Relaxed structures: amorphous SiO2/HfO2 with an oxide layer of 75% Ti and 25% Cs

Each slab has the added oxide between SiO2 below and HfO2 above. Learned potentials melted, quenched and relaxed it. DFT then relaxed only its middle, for up to 12 steps.

A slab (Cs2Hf24O109Si24Ti6), relaxed in r2SCAN:
165
Lattice="10.5 0 0 0 10.5 0 0 0 29" pbc="T T F"
O 8.543 4.627 5.131
O 1.223 1.496 5.162
O 0.797 4.043 5.155
O 10.306 6.548 5.153
O 3.434 2.932 5.446
O 5.775 4.204 5.392
O 0.224 9.252 5.49
Si 10.056 5 5.635
Si 1.808 2.898 5.771
Si 1.114 0.074 5.943
Si 7.151 4.893 5.955
O 6.842 6.506 5.987
O 2.092 7.518 5.983
Si 0.482 7.724 6.035
O 2.669 10.062 5.996
Si 4.738 3.371 6.349
O 4.549 8.046 6.293
Si 3.081 8.616 6.631
Si 5.918 7.465 6.924
O 5.706 2.26 7.119
O 0.391 0.531 7.311
O 10.038 4.964 7.266
O 1.788 3.089 7.408
O 7.397 4.171 7.402
O 6.677 8.809 7.406
O 8.363 1.619 7.496
O 4.088 4.281 7.545
O 0.072 7.45 7.61
Si 7.131 2.637 7.886
Si 9.507 0.617 8.119
O 5.611 6.534 8.216
O 2.691 8.867 8.196
O 8.942 9.605 8.223
Si 2.647 4.184 8.281
O 1.87 5.605 8.27
Si 0.286 5.98 8.291
Si 7.537 9.067 8.751
O 6.65 2.534 9.473
O 10.08 1.175 9.62
Si 6.442 6.459 9.638
O 7.515 7.686 9.584
Si 3.008 9.45 9.629
O 10.09 5.834 9.738
O 4.428 10.228 9.67
O 2.691 3.795 9.768
O 6.969 10.137 9.789
O 1.87 10.498 9.944
O 7.447 5.239 10.002
O 3.113 8.185 10.627
Si 0.833 0.959 10.69
Si 8.919 5.324 10.75
Si 5.657 10.137 10.722
O 5.288 6.538 10.789
Si 5.967 2.459 10.967
O 4.469 2.995 11.272
Si 2.875 3.365 11.27
O 9.32 3.824 11.278
O 1.742 2.176 11.371
Si 4.337 7.641 11.542
O 5.834 0.96 11.578
O 5.359 8.916 11.745
O 0.411 0.124 12.009
O 6.951 3.184 12.003
O 8.762 6.335 12.007
O 2.708 4.603 12.271
Si 8.506 3.025 12.457
O 0.852 7.315 12.636
O 8.885 1.466 12.699
O 3.675 7.106 12.889
O 9.024 9.192 13.054
Si 9.768 0.149 13.165
Ti 9.622 7.448 13.201
Ti 2.02 6.078 13.262
Cs 5.578 5.154 13.745
O 8.605 3.858 13.823
O 0.76 4.877 13.891
Cs 2.991 10.274 14.158
O 10.431 0.209 14.641
O 9.723 6.864 14.91
O 2.048 6.596 15.207
O 6.352 2.932 15.319
O 7.097 7.21 15.258
Ti 8.091 3.363 15.512
O 6.037 10.094 15.542
Ti 0.487 5.299 15.593
O 8.577 1.664 15.657
O 4.261 7.816 15.879
Ti 6 8.357 16.1
O 9.191 4.735 16.298
O 1.596 4.23 16.401
Si 2.797 7.409 16.443
Hf 6.526 1.26 16.477
Hf 9.659 0.13 16.56
Hf 8.567 7.009 16.701
O 9.37 8.775 16.686
O 1.915 8.708 16.825
O 7.551 3.195 17.619
O 6.922 8.083 17.631
O 4.238 4.256 17.664
O 7.934 0.489 17.753
O 5.261 1.734 17.828
O 10.374 6.215 17.828
O 3.019 6.492 17.769
O 0.58 0.509 17.923
O 7.494 5.708 18.221
O 3.629 10.274 18.207
Hf 2.343 4.296 18.3
O 0.446 3.353 18.491
Hf 9.185 4.298 18.477
Ti 2.011 9.736 18.465
Hf 5.903 4.085 18.55
O 2.694 2.649 19.332
Hf 4.164 1.295 19.534
Hf 7.463 1.308 19.628
Hf 7.013 7.197 19.614
O 8.915 7.967 19.578
O 5.256 8.097 19.647
O 1.924 8.162 19.578
Hf 0.3 1.655 19.688
Hf 0.082 7.017 19.689
Hf 3.664 7.014 19.704
O 8.945 2.75 19.781
O 5.833 2.763 19.979
O 2.159 5.47 20.026
O 5.543 5.579 19.981
O 5.804 0.182 20.148
O 1.989 0.287 20.109
O 9.241 0.318 20.132
O 9.373 5.405 20.15
O 0.389 1.393 21.748
O 3.895 1.389 21.742
O 7.4 1.389 21.743
O 3.905 6.644 21.748
O 0.399 6.645 21.756
O 7.399 6.642 21.752
O 0.396 4.119 21.946
O 3.899 4.116 21.933
O 7.399 4.115 21.942
O 0.394 9.364 21.948
O 3.895 9.364 21.942
O 7.399 9.361 21.944
Hf 2.15 5.235 22.232
Hf 5.649 5.233 22.23
Hf 9.146 5.234 22.238
Hf 2.145 10.481 22.231
Hf 5.647 10.478 22.225
Hf 9.145 10.482 22.232
Hf 0.395 2.646 23.332
Hf 3.897 2.646 23.324
Hf 7.396 2.642 23.329
Hf 0.396 7.897 23.342
Hf 3.898 7.895 23.335
Hf 7.397 7.894 23.338
O 2.145 1.354 23.699
O 5.648 1.35 23.694
O 9.143 1.351 23.705
O 2.155 6.603 23.707
O 5.648 6.6 23.708
O 9.146 6.602 23.714
O 2.15 3.794 23.754
O 5.644 3.792 23.755
O 9.145 3.793 23.762
O 2.146 9.046 23.762
O 5.646 9.044 23.758
O 9.145 9.045 23.766

A slab (Cs2Hf24O109Si24Ti6), relaxed in r2SCAN:
165
Lattice="10.5 0 0 0 10.5 0 0 0 29" pbc="T T F"
O 4.267 8.167 5.02
O 4.216 2.88 5.148
O 5.078 5.465 5.074
O 3.462 0.288 5.263
O 1.594 2.156 5.542
O 9.48 2.924 5.46
O 6.843 3.628 5.513
Si 5.203 6.975 5.699
O 1.657 8.867 5.659
Si 3.172 1.799 5.819
Si 5.261 3.991 5.774
O 6.788 7.422 5.802
Si 3.259 9.254 5.77
O 10.28 0.239 5.895
O 8.656 5.58 5.983
O 9.494 8.159 6.031
Si 0.085 1.847 6.091
Si 8.335 3.964 6.087
Si 0.212 9.227 6.383
Si 8.275 7.118 6.463
O 4.516 6.729 7.139
O 3.715 9.208 7.341
O 3.427 1.845 7.43
O 4.916 3.97 7.386
O 0.013 2.103 7.693
O 8.313 3.641 7.668
O 0.502 9.185 8.001
O 8.092 7.309 8.084
Si 3.869 7.798 8.139
Si 4.4 2.756 8.359
Si 9.313 2.744 8.561
O 2.362 7.375 8.566
O 5.733 1.923 8.754
Si 1.098 8.197 9.106
O 8.269 1.681 9.265
O 10.412 7.154 9.507
O 4.66 8.171 9.512
Si 8.776 7.249 9.551
O 3.646 3.253 9.657
O 10.059 3.437 9.817
Si 6.85 2.121 9.932
O 6.919 3.696 10.344
O 8.233 5.956 10.326
O 1.654 9.155 10.272
O 8.402 8.581 10.373
O 0.243 0.91 10.457
Si 0.218 2.461 10.953
Si 4.654 8.532 11.108
Si 3.228 3.235 11.21
Si 7.362 4.958 11.243
O 6.517 1.341 11.316
O 1.635 3.135 11.265
Si 0.908 10.176 11.293
O 6.167 8.608 11.612
O 4.046 9.94 11.595
O 3.572 4.701 11.748
O 6.032 5.694 11.769
Si 7.724 8.805 11.834
O 3.934 7.279 11.862
O 3.89 2.042 12.067
O 0.027 9.143 12.141
O 1.841 0.452 12.327
O 9.885 2.53 12.3
Si 4.537 5.846 12.351
O 8.156 10.301 12.398
O 8.282 4.584 12.516
Cs 0.718 6.002 12.48
Si 3.419 0.559 12.604
Si 7.085 0.976 12.821
O 8.268 7.923 13.061
Si 8.912 3.303 13.323
O 7.696 2.273 13.557
Ti 9.672 9.098 13.744
O 6.14 0.328 13.931
O 4.461 5.699 13.931
O 3.564 0.415 14.188
O 9.999 0.179 14.546
O 9.698 3.85 14.582
O 10.475 7.791 14.641
Ti 4.963 0.377 15.405
Ti 3.354 5.443 15.415
O 1.996 4.13 15.454
Cs 7.296 6.379 15.585
O 2.351 6.917 15.593
Ti 0.337 3.935 16.128
O 1.719 9.562 16.071
Ti 0.271 0.195 16.24
Ti 0.974 7.904 16.233
O 4.988 1.778 16.502
O 5.079 9.462 16.497
O 10.37 2.078 16.592
O 4.556 5.492 16.635
O 10.217 5.587 16.577
O 9.807 9.224 16.712
O 0.69 3.872 18.225
O 0.741 7.526 18.152
O 0.728 0.341 18.296
O 5.912 7.276 18.326
Hf 4.604 2.299 18.442
O 3.347 3.883 18.4
O 8.702 3.883 18.425
O 5.895 3.951 18.381
O 3.377 7.367 18.389
Hf 4.622 8.966 18.41
O 3.653 0.373 18.474
O 8.699 0.418 18.485
O 8.71 7.367 18.487
Hf 9.927 5.632 18.629
Hf 9.973 2.145 18.686
Hf 4.705 5.62 18.698
Hf 9.902 9.138 18.781
O 6.153 1.907 19.703
O 6.177 9.344 19.665
Hf 2.163 0.374 19.88
Hf 2.032 3.887 19.901
Hf 7.286 3.888 19.871
Hf 2.062 7.417 19.91
Hf 7.256 7.361 19.878
Hf 7.402 0.401 19.994
O 0.89 5.686 20.026
O 0.913 2.123 20.1
O 6.153 5.633 20.206
O 0.904 9.132 20.163
O 3.424 2.165 20.33
O 8.643 5.609 20.341
O 3.438 9.097 20.329
O 8.655 2.175 20.393
O 3.4 5.63 20.362
O 8.623 9.11 20.411
O 2.258 0.385 22.03
O 7.508 0.382 22.03
O 2.258 3.883 22.032
O 7.506 3.884 22.032
O 2.258 7.384 22.029
O 7.508 7.38 22.029
O 4.786 0.384 22.231
O 10.038 0.381 22.23
O 4.786 3.887 22.23
O 10.036 3.878 22.231
O 4.787 7.385 22.228
O 10.037 7.381 22.227
Hf 3.675 2.135 22.515
Hf 8.925 2.13 22.516
Hf 3.675 5.636 22.515
Hf 8.926 5.631 22.514
Hf 3.675 9.133 22.515
Hf 8.926 9.132 22.515
Hf 1.014 0.38 23.617
Hf 6.261 0.382 23.617
Hf 1.012 3.879 23.617
Hf 6.261 3.884 23.618
Hf 1.011 7.38 23.616
Hf 6.263 7.382 23.616
O 2.309 2.131 23.988
O 5.115 2.136 24.043
O 7.556 2.132 23.986
O 10.368 2.129 24.042
O 2.309 5.634 23.988
O 5.118 5.636 24.042
O 7.56 5.635 23.989
O 10.369 5.63 24.04
O 2.309 9.132 23.988
O 5.117 9.133 24.041
O 7.558 9.135 23.986
O 10.368 9.13 24.041

A slab (Cs2Hf24O109Si24Ti6), relaxed in r2SCAN:
165
Lattice="10.5 0 0 0 10.5 0 0 0 29" pbc="T T F"
O 6.141 0.869 5.066
O 5.346 5.989 5.244
O 4.824 8.987 5.187
O 6.362 3.542 5.292
O 8.602 1.873 5.353
O 3.577 0.885 5.686
Si 7.016 2.098 5.693
Si 4.957 0.007 5.794
O 0.947 1.643 5.827
O 10.083 3.88 5.816
O 1.465 5.712 5.92
O 9.335 6.486 5.877
Si 5.143 7.518 5.854
Si 9.977 2.309 6.162
Si 5.979 4.816 6.222
O 6.708 7.78 6.334
Si 10.425 5.354 6.372
Si 2.174 0.802 6.507
O 1.809 9.721 6.478
O 3.753 7.246 6.717
Si 7.979 6.825 6.752
O 7.331 5.355 6.941
Si 2.366 6.455 7.071
O 6.782 2.084 7.305
O 5.356 10.391 7.391
O 5.014 4.557 7.503
O 1.222 7.476 7.616
O 9.706 1.882 7.708
Si 1.21 9.049 7.826
O 10.347 5.186 7.987
O 2.41 1.189 8.103
O 8.545 7.534 8.072
O 10.334 9.829 8.101
Si 6.513 0.741 8.162
O 2.702 5.34 8.198
O 7.905 10.429 8.181
Si 9.359 0.531 8.542
Si 4.13 4.897 8.819
O 2.133 9.233 9.163
Si 2.542 2.23 9.36
O 3.682 3.406 9.414
O 1.046 2.799 9.538
Si 9.848 4.948 9.545
O 5.804 0.76 9.638
Si 9.139 7.555 9.601
O 9.123 3.507 9.743
O 4.845 5.962 9.761
O 8.75 6.045 9.982
O 0.236 7.732 10.033
O 9.629 0.95 10.083
O 5.381 8.572 10.235
Si 10.191 2.447 10.362
Si 1.692 8.372 10.472
O 8.401 8.659 10.495
O 2.721 1.306 10.666
O 0.401 5.01 10.837
Si 4.601 7.222 10.785
O 2.962 7.385 10.81
Si 5.622 10.108 10.789
O 6.959 10.403 11.66
O 1.548 9.339 11.769
Si 8.133 9.339 11.938
O 4.429 10.21 11.883
O 10.378 2.741 11.954
Ti 2.797 0.37 12.16
O 5.219 6.742 12.194
Si 10.316 4.379 12.266
O 8.843 4.912 12.643
O 9.398 10.076 12.609
O 7.53 8.315 13.014
O 3.248 1.78 13.364
O 10.284 7.479 13.51
Cs 3.363 4.78 13.637
O 0.522 4.861 13.645
Ti 6.403 7.076 13.65
Ti 0.213 9.262 13.588
O 1.696 0.03 13.855
Ti 9.465 5.967 14.178
O 7.553 5.997 14.449
Si 2.329 1.319 14.624
Cs 7.918 1.655 14.664
O 5.262 7.616 14.913
O 1.207 2.374 15.041
O 10.133 9.49 15.249
O 2.167 8.185 15.444
O 3.224 0.962 15.907
O 9.774 6.428 16.047
Hf 3.889 7.619 16.289
O 3.138 5.824 16.401
Hf 0.499 8.014 16.39
O 5.84 0.275 16.491
O 9.638 3.899 16.576
Ti 0.593 2.96 16.686
Si 4.279 0.367 16.952
O 3.906 9.369 17.459
O 1.616 3.921 17.793
O 0.515 9.246 17.944
O 0.523 1.618 17.96
Hf 9.381 5.489 18.041
O 0.981 6.691 18.078
O 4.52 1.357 18.235
O 8.126 1.554 18.222
O 7.644 4.315 18.217
O 7.755 6.721 18.161
O 4.496 6.96 18.217
O 8.099 9.517 18.177
O 4.669 4.355 18.319
Hf 6.522 0.329 18.438
Hf 2.877 5.473 18.403
Hf 9.714 0.152 18.684
Ti 6.205 5.352 18.876
O 9.86 4.014 19.463
O 6.048 9.271 19.648
Hf 1.124 2.795 19.703
Hf 4.406 2.808 19.741
Hf 8.054 2.956 19.719
Hf 0.936 8.084 19.707
Hf 7.932 8.055 19.674
Hf 4.24 8.299 19.75
O 2.555 9.239 19.852
O 2.739 4.065 19.953
O 9.614 6.715 19.986
O 6.281 1.544 20.11
O 2.706 6.724 20.116
O 9.726 9.274 20.141
O 9.767 1.54 20.22
O 2.696 1.59 20.182
O 6.246 4.065 20.194
O 6.238 6.728 20.198
O 0.959 2.646 21.823
O 4.452 2.648 21.821
O 7.96 2.645 21.819
O 0.957 7.895 21.817
O 4.452 7.897 21.817
O 7.96 7.896 21.815
O 0.962 0.119 22.012
O 4.46 0.123 22.011
O 7.962 0.12 22.013
O 0.963 5.367 22.013
O 4.46 5.371 22.012
O 7.962 5.369 22.007
Hf 2.71 1.24 22.305
Hf 6.212 1.238 22.303
Hf 9.712 1.237 22.305
Hf 2.71 6.488 22.304
Hf 6.213 6.487 22.299
Hf 9.713 6.486 22.3
Hf 0.962 3.902 23.406
Hf 4.46 3.905 23.404
Hf 7.963 3.903 23.4
Hf 7.961 9.15 23.4
Hf 0.961 9.15 23.402
Hf 4.46 9.154 23.402
O 2.71 2.612 23.777
O 6.21 2.613 23.771
O 9.711 2.61 23.775
O 2.713 5.054 23.834
O 6.214 5.053 23.827
O 9.71 5.053 23.829
O 2.708 7.862 23.773
O 6.211 7.861 23.767
O 9.71 7.859 23.77
O 2.712 10.303 23.831
O 6.211 10.302 23.83
O 9.712 10.3 23.832

A slab (Cs2Hf24O109Si24Ti6), relaxed in r2SCAN:
165
Lattice="10.5 0 0 0 10.5 0 0 0 29" pbc="T T F"
O 1.266 4.502 5.073
O 0.423 7.21 5.182
O 9.204 5.132 5.25
O 2.024 1.841 5.399
O 6.231 4.824 5.438
O 7.524 7.031 5.507
O 1.295 9.807 5.467
Si 0.225 5.643 5.638
O 9.134 9.117 5.621
O 6.347 9.361 5.588
O 3.734 3.728 5.782
Si 7.704 5.474 5.845
Si 2.143 3.384 5.902
Si 0.193 8.676 5.907
O 3.873 10.435 5.99
Si 2.305 0.413 6.132
Si 7.675 8.526 6.069
Si 4.957 4.532 6.467
Si 5.14 9.681 6.663
O 4.251 5.845 7.105
O 0.579 5.734 7.232
O 1.551 3.405 7.444
O 7.866 5.01 7.393
O 4.654 8.32 7.403
O 0.396 8.59 7.498
O 2.048 0.667 7.716
O 5.615 3.677 7.684
O 7.579 8.41 7.694
O 5.914 10.472 7.865
O 7.849 2.363 8.133
Si 7.139 3.821 8.213
Si 4.088 7.032 8.193
Si 1.022 4.642 8.356
O 2.556 7.418 8.543
Si 7.001 9.549 8.688
Si 1.189 8.236 8.846
O 8.249 10.491 9.088
Si 2.24 0.437 9.285
O 10.267 4.636 9.39
O 2.291 4.896 9.357
Si 7.782 1.479 9.543
O 4.973 6.721 9.5
O 3.807 0.378 9.674
O 0.22 7.303 9.737
O 1.54 9.542 9.704
O 7.199 4.274 9.77
O 1.413 1.634 9.984
O 6.242 1.471 10.095
O 6.091 9.385 10.071
Si 10.31 5.921 10.442
Si 5.218 0.258 10.47
O 8.692 1.808 10.834
Si 2.376 4.847 10.995
O 8.813 6.104 10.983
Si 7.599 5.034 11.14
Si 4.929 6.532 11.111
Si 1.55 2.109 11.52
O 0.986 5.545 11.515
O 3.701 5.567 11.479
O 2.573 3.35 11.554
O 6.304 5.85 11.633
O 4.596 7.883 11.918
O 4.823 0.44 12.04
O 0.186 2.729 12.086
Si 9.084 2.597 12.188
O 8.19 3.951 12.197
O 2.141 0.821 12.315
Si 3.572 0.627 13.096
O 8.916 1.912 13.659
Ti 4.281 8.056 13.71
O 3.574 9.75 13.961
O 3.67 1.894 14.066
O 3.077 6.931 14.384
O 5.94 7.824 14.396
O 6.968 2.918 14.893
Si 8.575 2.697 15.081
Cs 6.513 0.019 15.259
O 9.455 4.056 15.339
Cs 0.33 9.559 15.523
O 6.822 5.316 15.666
Hf 3.091 2.655 15.817
O 4.3 4.427 15.78
O 1.751 4.31 15.852
Ti 6.512 7.008 15.98
Hf 3.033 5.991 16.15
Ti 6.002 3.746 16.174
O 8.717 1.727 16.353
O 1.718 1.495 16.536
O 4.888 2.049 16.537
O 8.112 7.697 16.466
Ti 0.079 4.748 16.624
O 4.714 7.166 16.633
O 1.18 6.564 16.837
O 0.002 3.394 17.904
O 6.644 3.388 17.931
O 9.632 5.676 18.045
O 3.134 3.126 18.164
O 6.692 0.797 18.278
O 3.22 5.874 18.287
O 6.596 6.076 18.278
O 2.953 8.397 18.341
O 6.477 8.533 18.322
O 10.154 0.724 18.373
Hf 8.416 1.869 18.394
O 10.294 8.281 18.376
Hf 1.467 1.848 18.523
Hf 8.343 7.34 18.477
O 3.237 0.58 18.584
Hf 4.883 1.929 18.608
Ti 1.44 7.37 18.676
Hf 4.822 7.355 18.702
O 8.438 3.429 19.733
Hf 10.117 4.596 19.746
Hf 6.688 4.679 19.718
Hf 3.135 4.516 19.767
Hf 10.154 9.812 19.839
Hf 6.615 9.92 19.815
O 4.951 3.514 19.905
Ti 3.025 9.758 19.887
O 1.371 3.451 19.995
O 8.379 8.749 19.959
O 1.288 6.035 20.058
O 4.705 8.857 20.09
O 8.389 0.743 20.216
O 8.399 5.978 20.229
O 1.436 8.709 20.166
O 1.392 0.678 20.262
O 5.088 0.836 20.309
O 4.91 6.005 20.256
O 3.15 4.847 21.893
O 6.654 4.838 21.896
O 10.15 4.842 21.893
O 3.145 10.093 21.893
O 6.652 10.089 21.898
O 10.142 10.092 21.896
O 3.151 2.117 22.095
O 6.651 2.114 22.102
O 10.148 2.117 22.097
O 3.148 7.369 22.079
O 6.647 7.363 22.087
O 10.146 7.367 22.083
Hf 1.397 1.003 22.382
Hf 4.898 1.003 22.389
Hf 8.399 1 22.39
Hf 4.896 6.25 22.377
Hf 8.398 6.248 22.377
Hf 1.397 6.252 22.371
Hf 3.151 3.589 23.479
Hf 6.652 3.585 23.483
Hf 10.152 3.588 23.481
Hf 3.147 8.833 23.472
Hf 6.649 8.83 23.477
Hf 10.146 8.831 23.475
O 1.399 4.878 23.844
O 4.898 4.876 23.849
O 1.393 10.122 23.847
O 1.401 2.437 23.91
O 4.9 2.437 23.915
O 8.402 2.435 23.918
O 8.402 4.875 23.851
O 1.398 7.681 23.899
O 4.895 7.681 23.903
O 8.397 7.679 23.903
O 4.893 10.121 23.851
O 8.396 10.119 23.857

A slab (Cs2Hf24O109Si24Ti6), relaxed in r2SCAN:
165
Lattice="10.5 0 0 0 10.5 0 0 0 29" pbc="T T F"
O 4.432 2.27 5.162
O 1.666 3.479 5.279
O 6.175 0.134 5.447
O 9.395 3.806 5.506
O 7.003 2.709 5.58
O 8.606 9.774 5.831
Si 5.783 1.675 5.889
Si 3.135 2.977 5.895
O 7.207 5.324 6.122
O 6.801 7.912 6.104
Si 0.353 3.848 6.23
Si 7.929 3.869 6.232
O 0.163 8.031 6.154
Si 7.053 9.508 6.273
O 0.58 0.2 6.387
O 3.737 4.37 6.46
O 2.503 6.864 6.607
Si 10.016 9.482 6.57
O 0.433 5.36 6.847
O 2.725 1.775 6.9
Si 6.63 6.561 7.009
Si 0.928 6.899 7.06
Si 3.577 5.791 7.206
O 5.041 6.431 7.297
Si 1.262 1.297 7.39
O 0.365 2.667 7.377
O 5.627 1.62 7.523
O 8.175 3.65 7.819
O 6.676 9.743 7.846
O 9.646 9.429 8.138
O 7.392 6.573 8.453
Si 6.426 0.661 8.581
O 2.892 5.455 8.637
O 0.65 7.372 8.615
O 1.536 0.612 8.819
O 7.923 1.244 8.844
Si 8.386 2.782 9.134
Si 10.198 8.472 9.342
O 9.876 2.927 9.715
O 5.732 0.497 10.043
Si 2.498 4.834 10.043
O 1.923 3.316 10.052
Cs 5.862 7.734 10.226
O 0.717 9.247 10.341
Si 1.375 0.186 10.356
O 7.475 3.289 10.367
O 9.134 8.05 10.521
O 1.321 5.771 10.681
Si 0.541 2.852 10.806
O 3.862 4.907 10.9
O 8.972 5.351 10.996
O 2.741 0.001 11.173
O 0.575 1.298 11.236
Si 5.727 1.107 11.55
O 5.233 2.632 11.487
Si 7.768 4.386 11.526
Si 10.49 5.453 11.572
O 6.297 5.085 11.711
Si 4.946 4.183 11.861
O 0.307 3.907 12.04
Si 9.31 7.957 12.163
O 4.695 0.289 12.53
O 7.02 0.68 12.473
O 10.433 6.776 12.533
Si 3.086 0.558 12.666
O 7.901 7.388 12.747
O 2.752 2.111 12.898
O 8.148 3.743 12.943
O 9.7 9.338 12.918
Cs 2.982 7.315 13.211
O 4.356 4.29 13.334
Si 6.488 0.021 13.914
O 6.048 8.944 13.921
O 2.471 10.184 13.87
O 9.754 1.919 14.171
Ti 9.66 0.159 14.274
Ti 3.147 3.279 14.297
Ti 6.913 7.387 14.292
O 1.858 4.486 14.574
Ti 8.805 3.537 14.669
O 7.895 0.02 14.876
O 5.63 0.942 14.911
O 8.383 5.513 14.934
O 5.647 6.254 14.864
O 2.933 1.798 15.605
O 7.49 2.957 15.642
O 0.317 10.264 15.609
Ti 2.151 0.05 15.705
O 4.278 3.774 15.819
O 7.839 7.829 15.877
O 3.175 6.318 16.11
Si 8.786 6.488 16.107
O 10.124 3.838 16.181
O 10.377 6.809 16.177
Ti 4.716 5.528 16.305
Hf 1.288 5.194 16.359
Hf 6.843 1.241 16.486
O 2.94 9.193 16.493
Hf 3.52 2.69 17.452
O 6.377 9.975 17.483
O 1.754 1.158 17.649
O 8.742 1.339 17.586
O 1.756 3.725 17.596
O 5.291 1.732 17.699
O 8.473 6.315 17.716
O 5.331 6.975 17.691
Hf 10.484 2.494 17.763
O 1.647 6.504 17.947
O 4.364 4.52 18.075
Hf 3.218 7.811 18.087
Hf 0.013 7.645 18.237
Hf 7.103 8.212 18.2
O 8.994 9.035 18.313
O 1.394 8.912 18.789
O 9.849 3.784 19.027
O 3.799 9.581 19.068
Hf 5.379 0.353 19.313
Hf 2.009 0.215 19.408
Hf 8.58 0.282 19.387
O 6.861 4.314 19.398
Hf 5.335 5.611 19.433
Hf 8.583 5.176 19.509
O 0.02 1.138 19.663
O 3.544 1.597 19.72
O 3.71 6.89 19.821
O 6.998 6.858 19.811
O 6.901 9.449 19.778
O 7.046 1.491 19.855
O 10.107 6.75 19.855
O 1.741 0.34 21.498
O 5.243 0.344 21.498
O 8.749 0.339 21.499
O 1.74 5.59 21.5
O 5.239 5.592 21.497
O 8.749 5.591 21.499
O 1.741 2.868 21.695
O 5.237 2.871 21.691
O 8.738 2.868 21.697
O 1.737 8.118 21.698
O 5.237 8.119 21.695
O 8.735 8.117 21.697
Hf 3.489 1.756 21.982
Hf 6.987 1.758 21.983
Hf 10.489 1.755 21.982
Hf 3.486 7.007 21.984
Hf 6.986 7.006 21.985
Hf 10.487 7.005 21.985
Hf 1.74 4.341 23.084
Hf 5.238 4.342 23.082
Hf 8.741 4.341 23.083
Hf 1.738 9.592 23.084
Hf 5.238 9.593 23.084
Hf 8.738 9.591 23.084
O 3.488 0.387 23.455
O 6.99 0.386 23.453
O 10.49 0.385 23.456
O 3.49 3.196 23.508
O 6.986 3.197 23.508
O 10.49 3.195 23.506
O 3.488 5.638 23.456
O 6.989 5.636 23.454
O 10.491 5.636 23.459
O 3.489 8.447 23.509
O 6.984 8.445 23.511
O 10.486 8.445 23.509
